Relaxed surfaces of Mg5Rh4Hg2 (I4/mmm)

Miller indices refer to the conventional cell with roughly a = 3.2 Å, c = 35.6 Å. A slab's termination, or an adsorbate's site, needn't be the most stable one. Unless it was free, the lattice is the bulk crystal's, which may come from another functional.

A (001) slab with OH added as an adsorbate (HHg8Mg20ORh16), relaxed in RPBE with the first 36 atoms held:
46
Lattice="6.3809 0 0 0 6.3809 0 0 0 31.1205" pbc="T T F"
Hg 0 0 5.819
Hg 3.19 0 5.819
Hg 0 3.19 5.819
Hg 3.19 3.19 5.819
Mg 1.595 1.595 8.144
Mg 4.786 1.595 8.144
Mg 1.595 4.786 8.144
Mg 4.786 4.786 8.144
Rh 0 0 9.612
Rh 3.19 0 9.612
Rh 0 3.19 9.612
Rh 3.19 3.19 9.612
Mg 1.595 1.595 11.209
Mg 4.786 1.595 11.209
Mg 1.595 4.786 11.209
Mg 4.786 4.786 11.209
Rh 0 0 12.771
Rh 3.19 0 12.771
Rh 0 3.19 12.771
Rh 3.19 3.19 12.771
Mg 1.595 1.595 14.31
Mg 4.786 1.595 14.31
Mg 1.595 4.786 14.31
Mg 4.786 4.786 14.31
Rh 0 0 15.849
Rh 3.19 0 15.849
Rh 0 3.19 15.849
Rh 3.19 3.19 15.849
Mg 1.595 1.595 17.411
Mg 4.786 1.595 17.411
Mg 1.595 4.786 17.411
Mg 4.786 4.786 17.411
Rh 0 0 19.009
Rh 3.19 0 19.009
Rh 0 3.19 19.009
Rh 3.19 3.19 19.009
Mg 1.591 1.595 20.46
Mg 4.793 1.596 20.461
Mg 1.603 4.784 20.49
Mg 4.776 4.784 20.496
Hg 3.221 3.256 22.682
Hg 3.216 6.316 22.69
Hg 0.026 3.174 22.761
Hg 0.02 6.377 22.757
O 2.961 1.596 24.389
H 3.75 1.592 24.963

A (001) slab with OH added as an adsorbate (HHg8Mg20ORh16), relaxed in RPBE with the first 36 atoms held:
46
Lattice="6.3809 0 0 0 6.3809 0 0 0 31.1205" pbc="T T F"
Hg 0 0 5.819
Hg 3.19 0 5.819
Hg 0 3.19 5.819
Hg 3.19 3.19 5.819
Mg 1.595 1.595 8.144
Mg 4.786 1.595 8.144
Mg 1.595 4.786 8.144
Mg 4.786 4.786 8.144
Rh 0 0 9.612
Rh 3.19 0 9.612
Rh 0 3.19 9.612
Rh 3.19 3.19 9.612
Mg 1.595 1.595 11.209
Mg 4.786 1.595 11.209
Mg 1.595 4.786 11.209
Mg 4.786 4.786 11.209
Rh 0 0 12.771
Rh 3.19 0 12.771
Rh 0 3.19 12.771
Rh 3.19 3.19 12.771
Mg 1.595 1.595 14.31
Mg 4.786 1.595 14.31
Mg 1.595 4.786 14.31
Mg 4.786 4.786 14.31
Rh 0 0 15.849
Rh 3.19 0 15.849
Rh 0 3.19 15.849
Rh 3.19 3.19 15.849
Mg 1.595 1.595 17.411
Mg 4.786 1.595 17.411
Mg 1.595 4.786 17.411
Mg 4.786 4.786 17.411
Rh 0 0 19.009
Rh 3.19 0 19.009
Rh 0 3.19 19.009
Rh 3.19 3.19 19.009
Mg 1.603 1.603 20.456
Mg 4.778 1.603 20.475
Mg 1.603 4.778 20.475
Mg 4.787 4.787 20.493
Hg 6.254 6.254 22.623
Hg 3.161 0.044 22.784
Hg 0.044 3.161 22.784
Hg 3.234 3.234 22.789
O 1.106 1.106 24.217
H 0.858 0.858 25.128

A (001) slab with OH added as an adsorbate (HHg8Mg20ORh16), relaxed in RPBE with the first 36 atoms held:
46
Lattice="6.3809 0 0 0 6.3809 0 0 0 31.1205" pbc="T T F"
Hg 0 0 5.819
Hg 3.19 0 5.819
Hg 0 3.19 5.819
Hg 3.19 3.19 5.819
Mg 1.595 1.595 8.144
Mg 4.786 1.595 8.144
Mg 1.595 4.786 8.144
Mg 4.786 4.786 8.144
Rh 0 0 9.612
Rh 3.19 0 9.612
Rh 0 3.19 9.612
Rh 3.19 3.19 9.612
Mg 1.595 1.595 11.209
Mg 4.786 1.595 11.209
Mg 1.595 4.786 11.209
Mg 4.786 4.786 11.209
Rh 0 0 12.771
Rh 3.19 0 12.771
Rh 0 3.19 12.771
Rh 3.19 3.19 12.771
Mg 1.595 1.595 14.31
Mg 4.786 1.595 14.31
Mg 1.595 4.786 14.31
Mg 4.786 4.786 14.31
Rh 0 0 15.849
Rh 3.19 0 15.849
Rh 0 3.19 15.849
Rh 3.19 3.19 15.849
Mg 1.595 1.595 17.411
Mg 4.786 1.595 17.411
Mg 1.595 4.786 17.411
Mg 4.786 4.786 17.411
Rh 0 0 19.009
Rh 3.19 0 19.009
Rh 0 3.19 19.009
Rh 3.19 3.19 19.009
Mg 1.609 1.609 20.475
Mg 4.772 1.609 20.475
Mg 1.609 4.772 20.475
Mg 4.772 4.772 20.475
Hg 0 0 22.496
Hg 3.19 0 22.868
Hg 0 3.19 22.868
Hg 3.19 3.19 22.88
O 0 0 24.661
H 0 0 25.629
